Relaxed surfaces of AgHg2BS4 (Pmn21)

Miller indices refer to the conventional cell with roughly a = 7.9 Å, b = 6.7 Å, c = 6.5 Å. A slab's termination, or an adsorbate's site, needn't be the most stable one. Unless it was free, the lattice is the bulk crystal's, which may come from another functional.

A (120) slab (12 Ag, 12 B, 24 Hg and 48 S atoms), relaxed in r2SCAN+rVV10:
96
Lattice="6.4284 0 0 0 16.8231 0 0 0 32.0692" pbc="T T F"
S 5.235 14.915 7.22
S 2.767 16.523 7.469
Hg 5.981 12.752 7.78
S 6.006 10.433 7.894
B 3.495 14.91 7.867
S 5.761 3.897 7.986
Hg 0.52 16.618 8.318
Hg 3.836 5.219 8.41
S 2.48 7.159 8.584
S 2.619 13.543 8.662
Ag 0.233 6.175 8.761
Ag 3.664 11.216 8.918
S 1.861 3.184 9.317
B 6.386 3.078 9.62
S 5.748 1.239 9.832
Hg 3.214 1.254 9.954
S 5.138 7.752 10.189
B 3.193 7.726 10.29
Hg 6.302 10.217 10.292
S 2.554 9.544 10.475
S 5.923 13.756 11.075
S 5.721 3.969 11.198
Hg 3.479 14.041 11.219
Ag 3.168 4.009 11.4
Ag 0.032 16.155 11.629
S 2.64 6.539 11.738
S 2.562 16.46 11.746
Hg 0.138 6.455 11.803
S 5.848 10.911 12.581
B 6.427 12.774 12.641
Hg 3.28 10.576 12.651
S 1.932 12.794 12.764
Hg 0.143 2.706 13.175
B 3.233 0.468 13.358
S 2.629 2.324 13.41
S 5.16 0.558 13.47
S 5.796 6.808 14.22
Hg 3.304 7.197 14.167
S 5.654 13.475 14.277
Ag 6.394 9.268 14.512
S 2.477 9.51 14.802
Ag 3.156 13.736 14.813
Hg 0.225 15.727 14.771
S 2.648 16.239 14.864
S 5.819 3.797 15.425
Hg 3.328 3.42 15.647
S 1.911 5.59 15.589
B 6.417 5.62 15.623
B 3.203 10.217 16.446
Hg 0.113 12.417 16.422
S 5.126 10.247 16.48
S 2.604 12.04 16.644
S 5.862 16.421 17.205
Hg 3.439 0.11 17.299
Ag 6.371 2.101 17.256
S 5.692 6.327 17.267
Ag 3.18 6.569 17.557
S 2.44 2.362 17.792
S 2.582 9.029 17.85
Hg 0.09 8.64 17.902
S 1.946 15.279 18.599
S 5.843 13.513 18.66
B 0.019 15.369 18.711
Hg 3.357 13.131 18.894
S 5.146 3.043 19.305
B 3.213 3.063 19.428
Hg 0.065 5.261 19.418
S 2.633 4.926 19.488
S 5.854 9.298 20.331
Hg 3.353 9.382 20.266
S 5.776 16.2 20.323
Ag 3.246 16.505 20.44
Ag 6.383 11.828 20.669
Hg 0.265 1.796 20.85
S 2.507 11.868 20.871
S 2.709 2.081 20.994
S 5.768 6.293 21.594
Hg 3.088 5.62 21.777
B 6.407 8.111 21.779
S 1.924 8.085 21.88
Hg 0 14.583 22.116
S 2.533 14.598 22.237
B 3.172 12.758 22.449
S 5.075 12.653 22.753
Ag 0.45 4.621 23.151
Ag 3.448 9.662 23.308
S 5.833 2.294 23.408
S 5.694 8.678 23.485
Hg 0.621 10.618 23.659
Hg 3.734 16.042 23.751
S 2.547 11.94 24.083
B 0.281 0.926 24.203
S 2.791 5.404 24.175
Hg 2.766 3.085 24.289
S 5.981 16.137 24.6
S 2.021 0.921 24.849

A (102) slab (16 Ag, 16 B, 32 Hg and 64 S atoms), relaxed in r2SCAN+rVV10 with the first 48 atoms held:
128
Lattice="13.1652 0 0 0 16.7634 0 0 0 26.3072" pbc="T T F"
Ag 5.587 7.162 11.307
Ag 12.17 7.162 11.307
S 2.136 0.478 11.445
S 8.719 0.478 11.445
B 1.253 15.523 11.355
B 7.836 15.523 11.355
S 5.334 2.827 11.653
S 11.917 2.827 11.653
S 4.446 9.44 11.686
S 11.029 9.44 11.686
S 0.526 11.005 12.143
S 7.109 11.005 12.143
Hg 4.638 0.426 12.236
Hg 11.221 0.426 12.236
Hg 1.945 8.916 12.281
Hg 8.527 8.916 12.281
Ag 0.995 2.355 12.791
Ag 7.578 2.355 12.791
B 5.329 10.716 12.84
B 11.912 10.716 12.84
S 4.446 12.434 12.929
S 11.029 12.434 12.929
S 1.249 14.783 13.137
S 7.831 14.783 13.137
S 2.136 4.633 13.17
S 8.719 4.633 13.17
S 6.057 6.198 13.628
S 12.639 6.198 13.628
Hg 1.945 12.382 13.721
Hg 8.527 12.382 13.721
Hg 4.638 4.109 13.766
Hg 11.221 4.109 13.766
B 1.253 5.909 14.324
B 7.836 5.909 14.324
Ag 5.587 14.311 14.275
Ag 12.17 14.311 14.275
S 2.136 7.627 14.413
S 8.719 7.627 14.413
S 5.334 9.976 14.621
S 11.917 9.976 14.621
S 4.446 16.589 14.654
S 11.029 16.589 14.654
S 0.526 1.391 15.112
S 7.109 1.391 15.112
Hg 4.638 7.575 15.205
Hg 11.221 7.575 15.205
Hg 1.945 16.065 15.25
Hg 8.527 16.065 15.25
S 1.247 0.415 6.953
S 7.83 0.415 6.953
S 6.113 8.636 7.553
S 12.695 8.636 7.553
S 1.968 10.222 8.216
S 8.551 10.222 8.216
Hg 1.892 15.411 8.292
Hg 8.475 15.411 8.292
Hg 5.04 6.791 8.513
Hg 11.623 6.791 8.513
S 5.244 12.473 8.464
S 11.826 12.473 8.464
Ag 5.942 0.517 8.611
Ag 12.525 0.517 8.611
S 4.374 2.432 8.561
S 10.957 2.432 8.561
B 0.939 8.833 8.713
B 7.522 8.833 8.713
S 0.327 3.939 9.006
S 6.91 3.939 9.006
Hg 2.011 1.821 9.051
Hg 8.594 1.821 9.051
Hg 4.188 10.465 9.384
Hg 10.77 10.465 9.384
Ag 0.834 11.99 9.702
Ag 7.416 11.99 9.702
B 5.193 3.555 9.829
B 11.776 3.555 9.829
S 4.219 5.231 10.085
S 10.802 5.231 10.085
S 1.277 7.696 10.115
S 7.86 7.696 10.115
S 2.168 14.179 10.277
S 8.75 14.179 10.277
Hg 4.87 13.469 10.655
Hg 11.453 13.469 10.655
S 6.037 15.78 10.691
S 12.62 15.78 10.691
Hg 1.572 4.849 10.82
Hg 8.154 4.849 10.82
B 5.363 1.103 15.775
B 11.946 1.103 15.775
Ag 0.921 9.381 15.845
Ag 7.503 9.381 15.845
S 4.61 2.896 15.924
S 11.193 2.896 15.924
S 1.402 5.029 15.975
S 7.984 5.029 15.975
S 2.309 11.53 16.095
S 8.891 11.53 16.095
S 6.256 13.044 16.531
S 12.838 13.044 16.531
B 1.541 13.046 16.694
B 8.123 13.046 16.694
Hg 4.85 11.095 17.078
Hg 11.433 11.095 17.078
S 2.369 14.517 17.263
S 8.951 14.517 17.263
Hg 5.584 15.118 17.374
Hg 12.166 15.118 17.374
Hg 2.821 3.114 17.516
Hg 9.403 3.114 17.516
Hg 1.479 6.858 17.528
Hg 8.062 6.858 17.528
S 4.464 6.592 17.626
S 11.047 6.592 17.626
S 5.03 0.58 17.65
S 11.612 0.58 17.65
Ag 5.991 4.56 17.652
Ag 12.574 4.56 17.652
B 5.124 8.212 18.199
B 11.707 8.212 18.199
S 0.288 8.708 18.444
S 6.87 8.708 18.444
S 3.868 9.473 18.536
S 10.45 9.473 18.536
Ag 0.085 1.954 18.622
Ag 6.667 1.954 18.622
S 1.396 3.758 19.281
S 7.979 3.758 19.281

A (110) slab (6 Ag, 6 B, 12 Hg and 24 S atoms), relaxed in r2SCAN+rVV10:
48
Lattice="6.4284 0 0 0 10.1613 0 0 0 28.4529" pbc="T T F"
S 2.522 9.97 7.374
S 5.757 6.661 7.782
Hg 3.8 8.01 7.828
Ag 0.336 8.957 7.805
S 2.685 2.668 8.443
S 5.193 0.796 8.642
B 3.212 0.873 8.836
Hg 0.292 2.752 8.903
S 1.874 6.421 9.345
B 6.397 6.345 9.582
Hg 3.268 4.532 10.19
S 5.788 4.629 10.238
S 2.706 0.147 10.561
Hg 0.196 10.011 10.688
S 5.685 7.632 10.854
Ag 3.143 7.753 11.095
Hg 3.365 1.601 12.599
Ag 6.423 3.596 12.554
S 2.499 3.944 12.587
S 5.833 1.136 12.791
Hg 0.154 7.099 13.147
S 2.631 6.898 13.5
B 3.223 5.115 13.938
S 5.139 5.18 14.056
S 1.925 0.4 14.397
B 0.009 0.465 14.515
S 5.846 8.843 14.953
Hg 3.368 8.642 15.306
S 2.619 4.444 15.662
S 5.713 1.636 15.866
Ag 3.209 1.985 15.899
Hg 0.151 3.979 15.854
Ag 6.358 7.988 17.358
S 2.471 8.109 17.599
Hg 3.41 5.73 17.765
S 5.92 5.433 17.892
S 2.574 0.951 18.215
Hg 0.054 1.048 18.263
B 3.183 9.396 18.871
S 5.088 9.321 19.108
Hg 3.507 2.828 19.549
B 6.426 4.707 19.617
S 1.978 4.784 19.811
S 5.899 2.912 20.01
Ag 3.55 6.784 20.648
Hg 0.586 7.731 20.625
S 2.543 9.08 20.671
S 5.736 5.772 21.079

A (101) slab (12 Ag, 12 B, 24 Hg and 48 S atoms), relaxed in r2SCAN+rVV10 with the first 36 atoms held:
96
Lattice="10.0621 0 0 0 13.1652 0 0 0 29.2364" pbc="T T F"
Ag 5.976 0.995 12.145
Ag 0.945 5.587 12.145
Ag 5.976 7.578 12.145
Ag 0.945 12.17 12.145
S 8.041 2.136 13.18
S 3.01 4.446 13.18
S 8.041 8.719 13.18
S 3.01 11.029 13.18
Hg 2.334 1.945 13.594
Hg 7.365 4.638 13.594
Hg 2.334 8.527 13.594
Hg 7.365 11.221 13.594
S 4.371 0.526 14.079
S 9.402 6.057 14.079
S 4.371 7.109 14.079
S 9.402 12.639 14.079
B 8.92 1.253 14.659
B 3.889 5.329 14.659
B 8.92 7.836 14.659
B 3.889 11.912 14.659
S 0.473 2.136 15.251
S 5.504 4.446 15.251
S 0.473 8.719 15.251
S 5.504 11.029 15.251
Hg 5.221 1.945 15.992
Hg 0.19 4.638 15.992
Hg 5.221 8.527 15.992
Hg 0.19 11.221 15.992
S 7.688 1.249 16.143
S 2.657 5.334 16.143
S 7.688 7.831 16.143
S 2.657 11.917 16.143
Ag 1.869 0.995 17.091
Ag 6.9 5.587 17.091
Ag 1.869 7.578 17.091
Ag 6.9 12.17 17.091
S 7.476 4.484 8.005
S 2.445 8.681 8.005
S 2.277 2.205 8.123
S 7.308 10.96 8.123
Ag 0.141 1.126 8.203
Ag 5.172 12.039 8.203
Hg 6.021 2.929 8.944
Hg 0.99 10.236 8.944
Hg 1.573 4.457 9.02
S 3.49 6.065 8.989
S 8.521 7.1 8.989
Hg 6.604 8.708 9.02
S 8.056 0.53 9.062
S 3.025 12.636 9.062
B 8.011 5.34 9.61
B 2.98 7.825 9.61
B 2.848 1.29 9.71
B 7.879 11.876 9.71
S 9.583 4.472 10.409
S 4.552 8.693 10.409
S 4.427 2.096 10.482
S 9.458 11.07 10.482
Hg 9.105 1.937 10.861
Hg 4.074 11.229 10.861
Hg 4.226 4.876 11.052
Hg 9.257 8.289 11.052
S 1.586 1.326 11.217
S 6.768 5.308 11.151
S 1.737 7.857 11.151
S 6.617 11.839 11.217
S 4.014 2.202 18.162
S 8.955 4.473 18.153
S 3.924 8.692 18.153
S 9.045 10.964 18.162
Hg 8.373 1.978 18.443
Hg 3.342 11.187 18.443
Hg 3.193 4.631 18.518
Hg 8.224 8.535 18.518
S 5.245 6.112 19.003
S 0.214 7.053 19.003
S 0.218 0.389 19.106
S 5.249 12.777 19.106
B 4.932 1.459 19.708
B 9.876 5.269 19.692
B 4.845 7.896 19.692
B 9.963 11.706 19.708
S 1.34 4.21 20.15
S 6.371 8.955 20.15
S 6.657 2.115 20.253
S 1.626 11.051 20.253
Hg 6.612 4.589 20.374
Hg 1.581 8.576 20.374
Hg 1.925 1.175 20.511
Hg 6.956 11.99 20.511
Ag 2.658 5.885 21.201
Ag 7.689 7.28 21.201
S 4.012 1.715 21.344
S 8.885 5.238 21.347
S 3.854 7.928 21.347
S 9.043 11.45 21.344

A (113) slab (12 Ag, 12 B, 24 Hg and 48 S atoms), relaxed in r2SCAN+rVV10 with the first 34 atoms held:
96
Lattice="10.1613 0 0 2.6315 16.3598 0 0 0 25.7902" pbc="T T F"
Ag 0.645 0.684 10.708
Hg 4.095 8.431 11.141
S 4.605 5.954 11.189
Ag 10.832 7.47 11.304
S 8.199 14.367 11.283
Hg 10.014 16.262 11.29
S 8.022 3.946 11.47
S 5.239 13.397 11.504
S 1.646 5.125 11.737
B 6.392 14.94 11.665
Hg 6.953 6.195 12.096
S 7.72 10.377 12.217
Hg 2.891 13.886 12.305
B 3.452 5.004 12.415
S 11.626 11.686 12.429
S 4.115 3.194 12.562
Ag 9.173 12.433 12.679
Hg 9.992 3.819 13.111
S 0.341 1.343 13.16
Ag 6.568 2.859 13.275
S 3.934 9.755 13.254
Hg 5.75 11.651 13.26
S 6.389 15.695 13.44
S 11.136 8.786 13.475
B 2.128 10.329 13.635
S 7.543 0.513 13.708
Hg 2.689 1.584 14.067
S 3.455 5.765 14.188
Hg 8.788 9.275 14.276
B 9.35 0.393 14.385
S 7.362 7.075 14.399
S 2.482 14.942 14.533
Ag 4.909 7.822 14.649
Hg 8.359 15.568 15.082
S 3.827 6.867 7.052
S 3.093 15.038 7.196
S 6.52 13.148 7.293
S 11.13 6.157 7.45
S 10.376 14.068 7.555
Hg 10.005 0.829 7.896
S 3.322 3.019 8.029
B 2.316 7.216 8.059
Ag 9.713 16.256 8.149
Hg 5.237 8.366 8.165
S 7.348 4.5 8.345
B 12.078 14.051 8.425
Hg 5.514 14.993 8.412
S 2.64 12.304 8.543
Ag 4.907 4.987 8.671
Hg 9.027 6.321 8.708
Hg 8.41 13.151 8.933
S 8.89 10.491 9.148
Ag 5.081 12.156 9.149
S 9.775 2.712 9.313
Hg 1.827 4.317 9.408
S 2.161 8.43 9.397
S 6.741 1.739 9.616
B 7.942 3.251 9.639
S 5.978 9.841 9.831
Hg 11.112 11.17 9.909
Hg 4.255 2.354 10.203
S 11.981 14.944 10.255
B 7.835 9.631 10.448
S 5.719 16.307 10.463
S 8.383 7.789 10.656
S 8.795 13.051 15.14
S 9.87 5.132 15.208
Hg 1.511 7.055 15.223
Ag 4.892 14.697 15.311
S 6.826 4.281 15.383
S 2.125 11.114 15.405
B 8.095 5.755 15.637
S 5.848 12.356 15.651
Hg 11.074 13.409 16.116
S 9.461 1.088 16.205
Ag 0.843 3.094 16.205
S 3.265 2.462 16.419
Hg 7.255 2.154 16.497
Hg 4.85 4.996 16.533
S 8.065 10.222 16.482
Hg 4.357 10.613 16.465
B 7.672 12.121 16.489
Ag 10.485 10.055 16.788
B 3.766 0.876 17.136
S 5.595 0.523 17.365
S 8.309 6.366 17.395
Hg 6.429 7.709 17.638
S 1.307 7.901 17.616
S 5.552 15.765 17.713
Hg 3.165 15.455 17.822
B 3.023 7.457 17.85
S 4.341 8.765 18.102
S 3.353 5.709 18.209
S 7.565 12.721 18.205
Ag 9.116 14.588 18.201
S 11.534 14.052 18.465

A (112) slab (8 Ag, 8 B, 16 Hg and 32 S atoms), relaxed in r2SCAN+rVV10 with the first 25 atoms held:
64
Lattice="10.1613 0 0 -1.6328 11.9127 0 0 0 24.7861" pbc="T T F"
S 4.605 5.898 10.363
S 7.72 10.429 10.646
S 1.465 11.756 10.637
Ag 0.645 0.621 10.761
S 8.022 3.963 10.972
S 1.646 5.17 11.041
Hg 6.953 6.285 11.218
Hg 5.75 11.858 11.464
B 3.452 5.163 11.729
S 3.934 9.988 11.771
S 0.975 9.068 12.149
B 2.128 10.616 12.052
S 4.115 3.402 12.174
Hg -0.17 4.11 12.612
Ag 6.568 3.189 12.932
Hg 8.788 9.683 12.858
S 0.341 1.676 13.069
S 7.362 7.534 13.343
S 3.455 6.207 13.352
Ag 4.909 8.311 13.467
S 7.543 0.948 13.747
S 2.125 11.654 13.678
Hg 2.689 2.063 13.924
Hg 1.485 7.636 14.17
B 9.35 0.941 14.435
S -1.159 10.029 7.611
S 3.356 2.529 7.688
S 7.356 3.801 7.675
Hg 10.062 0.364 7.95
S 2.328 8.153 7.955
S 6.166 8.969 8.151
Hg 8.127 5.925 8.263
Ag 5.489 11.251 8.295
Ag 5.017 4.37 8.429
Hg 1.307 10.141 8.807
S 9.815 2.429 9.05
B 7.82 9.328 9.018
Hg 2.041 3.91 9.062
B 7.977 2.921 9.302
S 6.784 1.402 9.448
S 8.696 7.716 9.659
Hg 4.136 8.503 9.71
Hg 4.319 2.056 10.067
Ag 1.184 7.49 10.13
S -0.28 5.709 14.456
S 6.865 4.872 14.838
B 8.11 6.381 14.786
S 8.222 11.037 14.857
Hg 5.672 0.052 15.301
Ag 0.43 11.183 15.732
Ag 0.856 3.806 15.815
S 4.332 9.447 15.85
Hg 4.883 5.72 15.885
S 3.306 3.358 15.986
S 9.481 1.853 16.119
Hg 6.469 8.581 16.311
Hg 7.246 2.847 16.365
S 8.378 7.289 16.415
S 1.281 8.836 16.359
B 2.998 8.335 16.535
B 3.645 1.836 17.013
S 3.342 6.767 17.349
S 5.465 1.441 17.373
S 2.489 0.746 17.703
